Relaxed structures from a DFT study of N on C's site in SiC (P63mc)

They can include metastable forms and reference structures, such as a clean host or a free molecule. Learned potentials proposed many of the starting structures, and made any amorphous part.

A periodic cell (C47NSi48, charge +1), relaxed in r2SCAN:
96
Lattice="0 0 10.0772 9.2335 5.3309 0 0 10.6619 0" pbc="T T T"
C 1.532 2.647 1.884
C 4.616 2.666 1.886
C 3.077 5.331 1.886
C 6.173 5.335 1.883
N 9.232 5.33 1.883
C 1.524 8.01 1.884
C 4.614 7.997 1.885
C 7.699 7.977 1.883
C 3.058 10.666 1.884
C 6.154 10.662 1.886
C 9.232 10.66 1.885
C 7.706 13.341 1.883
Si 3.08 1.779 2.523
Si 1.534 4.439 2.522
Si 4.618 4.44 2.522
Si 7.675 4.432 2.526
Si 3.074 7.11 2.522
Si 6.148 7.11 2.523
Si 9.232 7.127 2.526
Si 1.553 9.763 2.526
Si 4.611 9.771 2.522
Si 7.694 9.77 2.522
Si 6.153 12.442 2.522
Si 9.23 12.432 2.523
C -0.001 1.764 4.401
C 3.079 1.779 4.413
C 1.538 4.438 4.414
C 4.619 4.444 4.414
C 7.704 4.448 4.401
C 3.073 7.11 4.414
C 6.152 7.109 4.413
C 1.526 9.78 4.401
C 4.612 9.775 4.414
C 7.693 9.769 4.414
C 6.158 12.441 4.414
C 9.232 12.435 4.412
Si 1.544 2.664 5.039
Si 4.619 2.667 5.04
Si -0.001 5.327 5.04
Si 3.078 5.331 5.038
Si 6.154 5.336 5.039
Si 9.232 5.331 5.049
Si 1.534 7.993 5.038
Si 4.613 7.998 5.04
Si 7.689 7.994 5.039
Si 3.078 10.667 5.038
Si 6.155 10.662 5.038
Si 7.698 13.324 5.039
C 0 0 6.931
C 1.537 2.662 6.927
C 4.617 2.665 6.926
C 0 5.33 6.926
C 3.078 5.331 6.925
C 6.159 5.331 6.927
C 1.537 8 6.927
C 4.616 7.997 6.926
C 7.697 7.993 6.927
C 3.074 10.662 6.927
C 6.155 10.662 6.925
C 7.696 13.33 6.927
Si 1.539 0.888 7.558
Si 0.001 3.555 7.556
Si 3.079 3.555 7.555
Si 6.155 3.553 7.555
Si 1.54 6.219 7.555
Si 4.617 6.22 7.555
Si 7.696 6.219 7.559
Si 0 8.886 7.558
Si 3.08 8.885 7.555
Si 6.156 8.885 7.554
Si 7.695 11.55 7.554
Si 4.618 11.551 7.555
C 1.535 0.887 9.469
C 0.001 3.556 9.451
C 3.078 3.554 9.452
C 6.156 3.554 9.451
C 1.54 6.222 9.452
C 4.62 6.22 9.451
C 7.701 6.217 9.47
C 0 8.891 9.469
C 3.079 8.885 9.451
C 6.159 8.884 9.451
C 4.616 11.55 9.451
C 7.696 11.553 9.451
Si 0 0 10.049
Si 1.538 2.672 10.071
Si 4.615 2.665 10.073
Si 0 5.333 10.073
Si 3.078 5.331 10.072
Si 6.151 5.327 10.07
Si 1.544 7.995 10.071
Si 4.618 7.996 10.073
Si 7.696 8.002 10.07
Si 3.083 10.659 10.071
Si 6.156 10.662 10.072
Si 7.689 13.325 10.07

A periodic cell (C47NSi48, atomic moments summing to 0.3 μB), relaxed in r2SCAN:
96
Lattice="0 0 10.0772 9.2335 5.3309 0 0 10.6619 0" pbc="T T T"
Si 0.008 5.338 0
Si 3.088 5.333 0
Si 4.628 7.996 0
Si 6.165 10.664 0
Si 4.622 13.328 0
C 1.536 2.647 1.885
C 0.003 5.325 1.886
C 3.081 5.328 1.888
C 6.176 5.331 1.883
C 1.532 8.002 1.883
C 4.616 7.997 1.886
C 7.699 7.982 1.883
N 0.002 10.661 1.884
C 3.064 10.665 1.884
C 6.157 10.661 1.888
C 4.621 13.326 1.886
C 7.708 13.34 1.884
Si 1.533 4.433 2.522
Si 4.624 4.435 2.518
Si 0.001 7.1 2.512
Si 3.074 7.11 2.52
Si 6.152 7.108 2.512
Si 9.226 7.133 2.524
Si 1.56 9.751 2.521
Si 4.608 9.77 2.522
Si 7.698 9.765 2.52
Si 3.083 12.439 2.514
Si 6.155 12.445 2.519
Si 7.673 15.091 2.532
C 1.534 4.435 4.413
C 4.614 4.439 4.411
C 3.071 7.104 4.412
C 6.15 7.104 4.407
C 9.229 7.089 4.4
C 1.522 9.776 4.4
C 4.61 9.771 4.413
C 7.689 9.766 4.412
C 3.074 12.435 4.409
C 6.153 12.435 4.411
C 9.228 12.432 4.407
C 7.698 15.103 4.404
Si 1.538 2.661 5.036
Si 3.074 5.326 5.036
Si 6.151 5.33 5.037
Si 1.534 7.991 5.035
Si 4.611 7.994 5.037
Si 7.69 7.991 5.036
Si 3.075 10.66 5.036
Si 6.152 10.658 5.037
Si 9.23 10.654 5.038
Si 4.616 13.325 5.037
Si 7.694 13.319 5.038
Si 9.228 15.987 5.046
C 1.538 2.659 6.926
C 0.001 5.329 6.926
C 3.077 5.327 6.924
C 6.159 5.328 6.926
C 1.538 7.999 6.925
C 4.617 7.993 6.925
C 7.699 7.989 6.926
C 0 10.658 6.93
C 3.073 10.66 6.926
C 6.155 10.658 6.924
C 4.617 13.324 6.925
C 7.697 13.326 6.927
Si 0.003 3.553 7.556
Si 3.08 3.552 7.556
Si 1.542 6.219 7.556
Si 4.619 6.217 7.556
Si 7.698 6.216 7.561
Si 0.002 8.884 7.561
Si 3.082 8.883 7.556
Si 6.158 8.882 7.556
Si 1.54 11.548 7.562
Si 4.619 11.547 7.556
Si 7.696 11.547 7.556
Si 6.157 14.213 7.556
C 0.012 3.558 9.453
C 3.088 3.558 9.451
C 1.551 6.223 9.451
C 4.628 6.222 9.45
C 7.713 6.218 9.469
C 0.011 8.896 9.468
C 3.09 8.889 9.453
C 6.167 8.888 9.451
C 1.547 11.552 9.465
C 4.628 11.553 9.452
C 7.705 11.553 9.451
C 6.167 14.218 9.452
Si 1.55 2.669 10.076
Si 6.159 5.333 10.075
Si 1.549 7.995 10.076
Si 7.7 8.002 10.076
Si 0.014 10.665 10.054
Si 3.089 10.666 10.075
Si 7.702 13.324 10.075

A periodic cell (C47NSi48, charge +1), relaxed in r2SCAN:
96
Lattice="0 0 10.0772 9.2335 5.3309 0 0 10.6619 0" pbc="T T T"
Si 0.001 0.005 0
Si 1.536 2.663 -0.001
Si 7.7 7.994 0
C 0 0.006 1.907
C 1.533 2.662 1.906
C 4.614 2.664 1.885
C 0 5.333 1.885
C 3.075 5.328 1.885
C 6.153 5.329 1.885
C 1.539 7.998 1.886
C 4.619 7.994 1.886
C 7.701 7.992 1.907
C 3.08 10.66 1.885
C 6.158 10.66 1.886
C 7.695 13.329 1.886
Si 0 1.776 2.496
Si 1.535 4.448 2.513
Si 4.612 4.44 2.515
Si 7.686 4.44 2.512
Si 3.077 7.106 2.512
Si 6.149 7.101 2.513
Si 1.545 9.771 2.513
Si 4.619 9.77 2.514
Si 7.696 9.78 2.513
Si 3.082 12.432 2.513
Si 6.154 12.438 2.512
Si 9.232 12.441 2.514
N 0.001 1.777 4.41
C 3.061 1.771 4.41
C 1.526 4.43 4.409
C 4.615 4.441 4.411
C 7.698 4.461 4.409
C 0 7.11 4.41
C 3.078 7.107 4.41
C 6.174 7.101 4.409
C 1.535 9.791 4.409
C 4.619 9.771 4.41
C 7.71 9.76 4.409
C 6.156 12.438 4.41
Si 1.559 2.677 5.042
Si 4.615 2.666 5.04
Si 0.001 5.338 5.043
Si 3.078 5.328 5.04
Si 6.15 5.327 5.044
Si 1.539 7.998 5.039
Si 4.621 7.996 5.039
Si 7.677 8.007 5.042
Si 0.001 10.64 5.042
Si 3.086 10.658 5.043
Si 6.159 10.659 5.039
Si 7.697 13.33 5.04
C 0.001 0.015 6.912
C 1.526 2.657 6.912
C 0.002 5.333 6.926
C 3.075 5.329 6.925
C 6.155 5.329 6.927
C 1.54 8.001 6.924
C 4.621 7.993 6.924
C 7.71 7.988 6.911
C 3.081 10.66 6.926
C 6.161 10.659 6.924
C 4.614 13.324 6.925
C 7.695 13.331 6.924
Si 0.002 3.56 7.56
Si 3.078 3.552 7.554
Si 6.154 3.552 7.558
Si 1.541 6.223 7.558
Si 4.616 6.217 7.558
Si 7.691 6.216 7.56
Si 0.002 8.887 7.554
Si 3.083 8.883 7.558
Si 6.16 8.883 7.553
Si 1.547 11.547 7.559
Si 4.622 11.548 7.558
Si 7.697 11.554 7.558
C 0.002 3.555 9.453
C 3.073 3.55 9.452
C 6.155 3.554 9.451
C 1.54 6.223 9.451
C 4.617 6.217 9.45
C 7.697 6.22 9.453
C 0.002 8.894 9.452
C 3.084 8.884 9.45
C 6.166 8.881 9.451
C 4.622 11.548 9.451
C 1.542 11.551 9.453
C 7.698 11.554 9.45
Si 0.001 5.336 10.073
Si 3.076 5.331 10.072
Si 6.153 5.328 10.073
Si 1.542 8 10.073
Si 4.62 7.993 10.073
Si 3.083 10.659 10.073
Si 6.16 10.661 10.073
Si 4.617 13.324 10.072
Si 7.694 13.33 10.073

A periodic cell (C47NSi48, charge -1), relaxed in r2SCAN:
96
Lattice="0 0 10.0772 9.2335 5.3309 0 0 10.6619 0" pbc="T T T"
Si 0 0.091 0.015
Si 1.462 2.62 0.013
Si 7.774 7.95 0.014
Si 0 1.777 1.894
C 1.607 2.704 1.899
C 0.001 5.325 1.882
C 3.081 5.335 1.884
C 6.16 5.332 1.883
C 1.543 7.992 1.885
C 4.612 7.995 1.884
C 7.63 8.035 1.898
C 0.003 10.586 1.899
C 3.074 10.665 1.883
C 6.154 10.667 1.884
C 4.623 13.327 1.885
C 7.693 13.323 1.885
Si 3.08 1.784 2.518
Si 1.546 4.44 2.518
Si 4.615 4.442 2.509
Si -0.001 7.107 2.507
Si 3.078 7.106 2.505
Si 6.151 7.114 2.516
Si 1.535 9.765 2.517
Si 4.618 9.772 2.507
Si 7.686 9.774 2.517
Si 6.155 12.438 2.505
Si 7.698 15.097 2.516
C 3.054 1.769 4.414
C 1.521 4.424 4.414
C 4.61 4.438 4.406
C 7.701 4.466 4.412
C -0.001 7.114 4.405
C 3.078 7.107 4.409
C 6.18 7.1 4.412
C 1.533 9.797 4.414
C 4.624 9.769 4.404
C 7.713 9.755 4.413
C 6.156 12.438 4.408
N 0 1.776 4.582
Si 0.001 0.03 5.045
Si 1.512 2.649 5.044
Si 4.606 2.662 5.036
Si 0.001 5.338 5.034
Si 3.07 5.322 5.036
Si 6.151 5.327 5.034
Si 1.537 8.007 5.036
Si 4.63 7.992 5.035
Si 7.723 7.98 5.045
Si 3.086 10.657 5.035
Si 6.165 10.654 5.036
Si 7.698 13.339 5.036
C 1.541 2.666 6.92
C 0.001 5.338 6.911
C 3.076 5.33 6.92
C 6.151 5.327 6.911
C 1.541 7.998 6.921
C 4.62 7.994 6.92
C 7.694 7.998 6.92
C 0.002 10.658 6.92
C 3.086 10.657 6.912
C 6.159 10.661 6.92
C 4.615 13.325 6.921
C 7.695 13.329 6.921
Si 0.002 3.563 7.552
Si 3.076 3.552 7.568
Si 6.155 3.554 7.555
Si 1.539 6.221 7.555
Si 4.618 6.217 7.555
Si 7.69 6.215 7.55
Si 0.002 8.887 7.569
Si 3.083 8.885 7.556
Si 6.16 8.883 7.569
Si 1.548 11.545 7.552
Si 4.62 11.547 7.555
Si 7.698 11.552 7.555
C 3.066 3.546 9.449
C 0.001 3.595 9.414
C 6.151 3.552 9.448
C 1.54 6.227 9.448
C 4.614 6.215 9.448
C 7.662 6.199 9.41
C 0.003 8.899 9.449
C 3.087 8.881 9.449
C 6.17 8.879 9.448
C 1.577 11.529 9.415
C 4.624 11.547 9.448
C 7.696 11.559 9.448
Si 4.605 2.662 10.069
Si 0 5.335 10.062
Si 3.07 5.321 10.069
Si 6.154 5.33 10.063
Si 1.535 8.008 10.07
Si 4.631 7.994 10.069
Si 3.083 10.658 10.063
Si 6.164 10.652 10.07
Si 7.7 13.34 10.069

A periodic cell (C91NSi92, charge +1), relaxed in r2SCAN:
184
Lattice="1.5389 7.9964 10.0772 10.7724 7.9964 0 -9.2335 10.6619 0" pbc="T T T"
Si -0.001 0.006 -0.001
Si -3.076 5.332 0.001
Si 3.075 5.333 0.002
Si 6.153 5.332 0
Si -4.616 7.996 0.002
Si -1.539 7.999 -0.001
Si 1.539 7.999 -0.001
Si 4.616 7.996 0.001
Si 7.692 7.998 -0.001
Si -6.156 10.662 -0.001
Si -3.079 10.662 0.001
Si 0.001 10.664 0.001
Si 3.081 10.662 0.001
Si 6.157 10.661 0.001
Si -4.618 13.326 -0.001
Si -1.539 13.329 0.001
Si 1.539 13.33 0.001
Si 4.618 13.328 0
Si -0.002 15.998 0.001
Si 3.078 15.995 -0.001
C 1.533 2.663 1.91
C 0 5.335 1.89
C 3.075 5.331 1.892
C -4.615 7.997 1.891
C -1.538 7.999 1.888
C 1.538 7.999 1.889
C 4.615 7.996 1.89
C 7.691 7.996 1.89
C -6.154 10.662 1.89
C -3.077 10.663 1.889
C 0 10.665 1.888
C 3.079 10.664 1.889
C 6.158 10.662 1.891
C 9.239 10.66 1.91
C -4.619 13.327 1.89
C -1.54 13.329 1.887
C 1.539 13.331 1.888
C 4.618 13.329 1.889
C 7.697 13.328 1.891
C -3.081 15.991 1.889
C -0.001 15.995 1.89
C 3.078 15.995 1.89
C 1.538 18.666 1.91
Si -1.537 4.452 2.517
Si 1.537 4.452 2.517
Si -3.075 7.11 2.521
Si 0 7.115 2.52
Si 3.075 7.11 2.521
Si 6.15 7.105 2.521
Si -4.612 9.772 2.521
Si -1.537 9.776 2.521
Si 1.539 9.776 2.52
Si 4.616 9.773 2.52
Si 7.688 9.769 2.517
Si 10.772 9.775 2.494
Si -6.15 12.434 2.516
Si -3.078 12.439 2.52
Si 0 12.441 2.519
Si 3.078 12.441 2.52
Si 6.156 12.44 2.52
Si -4.619 15.104 2.521
Si -1.542 15.104 2.52
Si 1.539 15.105 2.519
Si 4.619 15.105 2.52
Si -0.009 17.768 2.516
Si 3.085 17.768 2.516
C 1.524 4.431 4.413
C -0.001 7.109 4.417
C 3.074 7.105 4.417
C -4.618 9.774 4.416
C -1.541 9.774 4.416
C 1.539 9.774 4.416
C 4.622 9.773 4.415
C 7.714 9.769 4.413
C -6.176 12.434 4.413
C -3.085 12.441 4.415
C -0.003 12.441 4.413
C 3.077 12.44 4.414
C 6.156 12.44 4.415
C 9.247 12.427 4.414
C -4.62 15.104 4.417
C -1.537 15.111 4.414
C 1.539 15.109 4.414
C 4.613 15.111 4.415
C 7.696 15.1 4.416
C -3.077 17.77 4.416
C 0.004 17.791 4.412
C 3.072 17.791 4.412
N 1.538 20.437 4.413
Si -0.001 5.342 5.047
Si -1.541 7.999 5.041
Si 1.539 8 5.041
Si 4.616 7.996 5.041
Si -3.077 10.664 5.042
Si -0.002 10.664 5.039
Si 3.078 10.664 5.04
Si 6.155 10.666 5.042
Si 9.212 10.676 5.046
Si -4.618 13.331 5.043
Si -1.54 13.329 5.04
Si 1.537 13.328 5.039
Si 4.613 13.329 5.041
Si 7.691 13.327 5.043
Si -6.154 15.993 5.043
Si -3.078 15.993 5.042
Si 0.002 15.993 5.042
Si 3.074 15.994 5.042
Si 6.155 15.992 5.042
Si 1.538 18.635 5.045
Si -1.547 18.656 5.046
Si 4.623 18.655 5.047
Si 3.098 21.338 5.046
C 1.538 7.998 6.931
C -3.079 10.663 6.931
C -0.001 10.663 6.929
C 3.077 10.663 6.929
C 6.157 10.663 6.928
C -4.619 13.329 6.928
C -1.539 13.329 6.928
C 1.539 13.33 6.927
C 4.615 13.328 6.929
C 7.694 13.327 6.928
C 10.772 13.331 6.931
C -6.157 15.993 6.929
C -3.078 15.993 6.929
C 0.001 15.996 6.926
C 3.076 15.996 6.926
C 6.154 15.993 6.929
C 9.232 15.994 6.93
C -4.616 18.659 6.929
C -1.539 18.659 6.929
C 1.539 18.676 6.912
C 4.617 18.66 6.929
C 0.014 21.318 6.914
C 3.064 21.318 6.914
Si -0.001 8.887 7.558
Si 3.078 8.887 7.558
Si -1.538 11.551 7.56
Si 1.537 11.552 7.557
Si 4.613 11.551 7.56
Si 7.692 11.553 7.556
Si -3.076 14.217 7.561
Si 0 14.216 7.559
Si 3.076 14.217 7.56
Si 6.152 14.217 7.561
Si 9.23 14.219 7.561
Si -7.693 16.886 7.562
Si -4.615 16.883 7.561
Si -1.539 16.88 7.561
Si 1.538 16.881 7.556
Si 4.616 16.881 7.561
Si 7.693 16.882 7.56
Si -3.079 19.548 7.561
Si -0.006 19.545 7.563
Si 3.084 19.545 7.564
Si 6.158 19.549 7.562
Si 1.539 22.222 7.564
Si 4.619 22.216 7.557
C 1.539 16.888 9.448
C -1.538 22.211 9.45
C 4.614 22.213 9.45
C 3.076 8.886 9.457
C 4.613 11.55 9.46
C -1.536 11.55 9.459
C 1.538 11.551 9.456
C -3.077 14.217 9.455
C 0.001 14.218 9.454
C 3.076 14.218 9.454
C 6.153 14.215 9.455
C 9.231 14.218 9.454
C -4.617 16.882 9.454
C -1.54 16.882 9.453
C 4.617 16.883 9.454
C 7.694 16.881 9.455
C 10.772 16.883 9.457
C -3.079 19.547 9.454
C 0 19.549 9.451
C 3.079 19.55 9.452
C 6.158 19.548 9.454
C 1.539 22.215 9.453
C 3.077 24.883 9.459
Si 0.003 10.662 10.076
Si 3.073 10.662 10.076
Si 1.538 13.33 10.076

A periodic cell (C47NSi48, charge +1), relaxed in HSE06:
96
Lattice="0 0 10.0772 9.2335 5.3309 0 0 10.6619 0" pbc="T T T"
Si 0.001 0.005 0
Si 1.536 2.663 -0.001
Si 7.7 7.994 0
C 0 0.006 1.907
C 1.533 2.662 1.906
C 4.614 2.664 1.885
C 0 5.333 1.885
C 3.075 5.328 1.885
C 6.153 5.329 1.885
C 1.539 7.998 1.886
C 4.619 7.994 1.886
C 7.701 7.992 1.907
C 3.08 10.66 1.885
C 6.158 10.66 1.886
C 7.695 13.329 1.886
Si 0 1.776 2.496
Si 1.535 4.448 2.513
Si 4.612 4.44 2.515
Si 7.686 4.44 2.512
Si 3.077 7.106 2.512
Si 6.149 7.101 2.513
Si 1.545 9.771 2.513
Si 4.619 9.77 2.514
Si 7.696 9.78 2.513
Si 3.082 12.432 2.513
Si 6.154 12.438 2.512
Si 9.232 12.441 2.514
N 0.001 1.777 4.41
C 3.061 1.771 4.41
C 1.526 4.43 4.409
C 4.615 4.441 4.411
C 7.698 4.461 4.409
C 0 7.11 4.41
C 3.078 7.107 4.41
C 6.174 7.101 4.409
C 1.535 9.791 4.409
C 4.619 9.771 4.41
C 7.71 9.76 4.409
C 6.156 12.438 4.41
Si 1.559 2.677 5.042
Si 4.615 2.666 5.04
Si 0.001 5.338 5.043
Si 3.078 5.328 5.04
Si 6.15 5.327 5.044
Si 1.539 7.998 5.039
Si 4.621 7.996 5.039
Si 7.677 8.007 5.042
Si 0.001 10.64 5.042
Si 3.086 10.658 5.043
Si 6.159 10.659 5.039
Si 7.697 13.33 5.04
C 0.001 0.015 6.912
C 1.526 2.657 6.912
C 0.002 5.333 6.926
C 3.075 5.329 6.925
C 6.155 5.329 6.927
C 1.54 8.001 6.924
C 4.621 7.993 6.924
C 7.71 7.988 6.911
C 3.081 10.66 6.926
C 6.161 10.659 6.924
C 4.614 13.324 6.925
C 7.695 13.331 6.924
Si 0.002 3.56 7.56
Si 3.078 3.552 7.554
Si 6.154 3.552 7.558
Si 1.541 6.223 7.558
Si 4.616 6.217 7.558
Si 7.691 6.216 7.56
Si 0.002 8.887 7.554
Si 3.083 8.883 7.558
Si 6.16 8.883 7.553
Si 1.547 11.547 7.559
Si 4.622 11.548 7.558
Si 7.697 11.554 7.558
C 0.002 3.555 9.453
C 3.073 3.55 9.452
C 6.155 3.554 9.451
C 1.54 6.223 9.451
C 4.617 6.217 9.45
C 7.697 6.22 9.453
C 0.002 8.894 9.452
C 3.084 8.884 9.45
C 6.166 8.881 9.451
C 4.622 11.548 9.451
C 1.542 11.551 9.453
C 7.698 11.554 9.45
Si 0.001 5.336 10.073
Si 3.076 5.331 10.072
Si 6.153 5.328 10.073
Si 1.542 8 10.073
Si 4.62 7.993 10.073
Si 3.083 10.659 10.073
Si 6.16 10.661 10.073
Si 4.617 13.324 10.072
Si 7.694 13.33 10.073

A periodic cell (C47NSi48, net moment 1 μB), relaxed in HSE06:
96
Lattice="0 0 10.0772 9.2335 5.3309 0 0 10.6619 0" pbc="T T T"
C 1.531 2.662 1.905
C 4.613 2.664 1.884
C 3.074 5.33 1.884
C 6.151 5.329 1.882
C 9.232 5.337 1.904
C 1.537 7.999 1.883
C 4.617 7.996 1.883
C 7.698 7.994 1.905
C 3.078 10.661 1.883
C 6.156 10.661 1.883
C 9.232 10.665 1.883
C 7.693 13.33 1.883
Si 1.534 4.449 2.515
Si 4.61 4.44 2.516
Si 7.684 4.441 2.515
Si 3.075 7.107 2.516
Si 6.147 7.102 2.515
Si 9.23 7.107 2.502
Si 1.543 9.771 2.515
Si 4.617 9.771 2.517
Si 7.693 9.781 2.515
Si 3.079 12.433 2.516
Si 6.152 12.438 2.516
Si 9.23 12.442 2.518
C 3.06 1.771 4.408
C 1.523 4.431 4.408
C 4.613 4.442 4.409
C 7.696 4.464 4.409
C 3.076 7.107 4.41
C 6.172 7.1 4.408
N 9.23 7.107 4.409
C 1.538 9.788 4.407
C 4.618 9.772 4.411
C 7.706 9.768 4.407
C 6.152 12.441 4.41
C 9.232 12.444 4.41
Si 1.557 2.677 5.048
Si 4.61 2.668 5.04
Si 3.076 5.326 5.04
Si 6.147 5.327 5.044
Si 1.537 8.001 5.042
Si 4.622 7.996 5.042
Si 7.673 8.017 5.045
Si 0.006 10.635 5.044
Si 3.083 10.658 5.043
Si 6.157 10.66 5.042
Si 9.231 10.671 5.043
Si 7.696 13.334 5.042
C 1.522 2.658 6.913
C 4.609 2.661 6.924
C 3.069 5.329 6.924
C 6.15 5.329 6.926
C 9.227 5.346 6.912
C 1.534 7.999 6.925
C 4.615 7.992 6.924
C 7.703 7.986 6.913
C 3.073 10.659 6.926
C 6.154 10.659 6.925
C 9.228 10.662 6.926
C 7.688 13.33 6.924
Si 3.073 3.553 7.546
Si 6.156 8.882 7.543
Si 9.229 14.22 7.543
Si 1.539 0.89 7.554
Si 0 3.556 7.554
Si 6.151 3.551 7.552
Si 1.537 6.223 7.554
Si 4.611 6.219 7.552
Si 7.69 6.218 7.558
Si 3.08 8.882 7.552
Si 4.617 11.549 7.554
Si 7.691 11.556 7.551
C 3.076 3.554 9.448
C 6.157 3.557 9.448
C 1.542 6.225 9.449
C 4.619 6.222 9.448
C 0.005 8.897 9.448
C 3.085 8.888 9.448
C 6.168 8.885 9.447
C 4.622 11.552 9.449
C 7.7 11.557 9.448
C 1.543 0.893 9.451
C 0.005 3.558 9.451
C 7.699 6.223 9.452
Si 0.002 0.008 10.074
Si 1.537 2.666 10.074
Si 4.618 2.666 10.069
Si 0.002 5.338 10.07
Si 3.077 5.334 10.069
Si 6.154 5.332 10.069
Si 1.543 8.001 10.069
Si 4.621 7.997 10.069
Si 7.702 7.997 10.074
Si 3.084 10.663 10.07
Si 6.161 10.665 10.069
Si 7.696 13.333 10.068

A periodic cell (C47NSi48, charge -1), relaxed in HSE06:
96
Lattice="0 0 10.0772 9.2335 5.3309 0 0 10.6619 0" pbc="T T T"
Si 0 0.077 0.007
Si 1.476 2.629 0.009
Si 7.762 7.957 0.007
Si 0.001 1.777 1.919
C 1.603 2.701 1.898
C 0 5.332 1.885
C 3.078 5.336 1.885
C 6.156 5.331 1.883
C 1.544 7.998 1.885
C 4.615 7.993 1.884
C 7.633 8.033 1.895
C 0.001 10.59 1.895
C 3.08 10.66 1.883
C 6.159 10.665 1.884
C 4.621 13.322 1.885
C 7.692 13.327 1.884
Si 3.077 1.779 2.518
Si 1.542 4.44 2.518
Si 4.611 4.437 2.506
Si 0 7.115 2.508
Si 3.078 7.108 2.502
Si 6.154 7.111 2.519
Si 1.536 9.771 2.519
Si 4.624 9.768 2.508
Si 7.691 9.772 2.519
Si 6.156 12.437 2.503
Si 7.696 15.101 2.518
C 3.054 1.769 4.414
C 1.52 4.425 4.414
C 4.607 4.436 4.403
C 7.699 4.465 4.414
C 0.002 7.116 4.405
C 3.078 7.107 4.404
C 6.178 7.099 4.415
C 1.533 9.798 4.415
C 4.625 9.768 4.405
C 7.715 9.756 4.415
C 6.156 12.438 4.405
N -0.001 1.776 4.603
Si 0 0.034 5.044
Si 1.51 2.648 5.044
Si 4.607 2.66 5.034
Si 0.002 5.341 5.035
Si 3.07 5.323 5.035
Si 6.147 5.324 5.033
Si 1.539 8.008 5.034
Si 4.628 7.992 5.035
Si 7.724 7.979 5.044
Si 3.087 10.657 5.034
Si 6.167 10.654 5.035
Si 7.698 13.337 5.034
C 0 -0.001 6.923
C 1.539 2.665 6.924
C 0.002 5.343 6.913
C 3.074 5.329 6.919
C 6.144 5.323 6.911
C 1.542 8.001 6.919
C 4.62 7.993 6.92
C 7.694 7.996 6.923
C 3.09 10.656 6.912
C 6.162 10.661 6.919
C 4.616 13.323 6.919
C 7.695 13.331 6.919
Si 0 3.567 7.551
Si 3.078 3.552 7.563
Si 1.54 6.225 7.556
Si 4.614 6.216 7.556
Si 7.682 6.212 7.551
Si 0.003 8.887 7.565
Si 3.084 8.884 7.556
Si 6.159 8.884 7.565
Si 1.552 11.542 7.551
Si 4.623 11.546 7.556
Si 7.698 11.555 7.556
Si 6.154 14.213 7.556
C 3.069 3.548 9.442
C 0.002 3.593 9.417
C 1.543 6.227 9.449
C 4.611 6.218 9.449
C 7.661 6.199 9.415
C 0.003 8.896 9.443
C 3.086 8.882 9.45
C 6.167 8.88 9.443
C 1.574 11.532 9.418
C 4.627 11.548 9.449
C 7.697 11.557 9.45
C 6.153 14.21 9.449
Si 4.603 2.664 10.068
Si 0.003 5.337 10.065
Si 3.071 5.318 10.069
Si 6.149 5.326 10.063
Si 1.534 8.009 10.069
Si 4.631 7.997 10.068
Si 3.086 10.66 10.063
Si 6.165 10.65 10.069
Si 7.704 13.339 10.068

A periodic cell (C47NSi48, charge +1), relaxed in DD-RSH-CAM:
96
Lattice="0 0 10.0772 9.2335 5.3309 0 0 10.6619 0" pbc="T T T"
Si 0.001 0.005 0
Si 1.536 2.663 -0.001
Si 7.7 7.994 0
C 0 0.006 1.907
C 1.533 2.662 1.906
C 4.614 2.664 1.885
C 0 5.333 1.885
C 3.075 5.328 1.885
C 6.153 5.329 1.885
C 1.539 7.998 1.886
C 4.619 7.994 1.886
C 7.701 7.992 1.907
C 3.08 10.66 1.885
C 6.158 10.66 1.886
C 7.695 13.329 1.886
Si 0 1.776 2.496
Si 1.535 4.448 2.513
Si 4.612 4.44 2.515
Si 7.686 4.44 2.512
Si 3.077 7.106 2.512
Si 6.149 7.101 2.513
Si 1.545 9.771 2.513
Si 4.619 9.77 2.514
Si 7.696 9.78 2.513
Si 3.082 12.432 2.513
Si 6.154 12.438 2.512
Si 9.232 12.441 2.514
N 0.001 1.777 4.41
C 3.061 1.771 4.41
C 1.526 4.43 4.409
C 4.615 4.441 4.411
C 7.698 4.461 4.409
C 0 7.11 4.41
C 3.078 7.107 4.41
C 6.174 7.101 4.409
C 1.535 9.791 4.409
C 4.619 9.771 4.41
C 7.71 9.76 4.409
C 6.156 12.438 4.41
Si 1.559 2.677 5.042
Si 4.615 2.666 5.04
Si 0.001 5.338 5.043
Si 3.078 5.328 5.04
Si 6.15 5.327 5.044
Si 1.539 7.998 5.039
Si 4.621 7.996 5.039
Si 7.677 8.007 5.042
Si 0.001 10.64 5.042
Si 3.086 10.658 5.043
Si 6.159 10.659 5.039
Si 7.697 13.33 5.04
C 0.001 0.015 6.912
C 1.526 2.657 6.912
C 0.002 5.333 6.926
C 3.075 5.329 6.925
C 6.155 5.329 6.927
C 1.54 8.001 6.924
C 4.621 7.993 6.924
C 7.71 7.988 6.911
C 3.081 10.66 6.926
C 6.161 10.659 6.924
C 4.614 13.324 6.925
C 7.695 13.331 6.924
Si 0.002 3.56 7.56
Si 3.078 3.552 7.554
Si 6.154 3.552 7.558
Si 1.541 6.223 7.558
Si 4.616 6.217 7.558
Si 7.691 6.216 7.56
Si 0.002 8.887 7.554
Si 3.083 8.883 7.558
Si 6.16 8.883 7.553
Si 1.547 11.547 7.559
Si 4.622 11.548 7.558
Si 7.697 11.554 7.558
C 0.002 3.555 9.453
C 3.073 3.55 9.452
C 6.155 3.554 9.451
C 1.54 6.223 9.451
C 4.617 6.217 9.45
C 7.697 6.22 9.453
C 0.002 8.894 9.452
C 3.084 8.884 9.45
C 6.166 8.881 9.451
C 4.622 11.548 9.451
C 1.542 11.551 9.453
C 7.698 11.554 9.45
Si 0.001 5.336 10.073
Si 3.076 5.331 10.072
Si 6.153 5.328 10.073
Si 1.542 8 10.073
Si 4.62 7.993 10.073
Si 3.083 10.659 10.073
Si 6.16 10.661 10.073
Si 4.617 13.324 10.072
Si 7.694 13.33 10.073
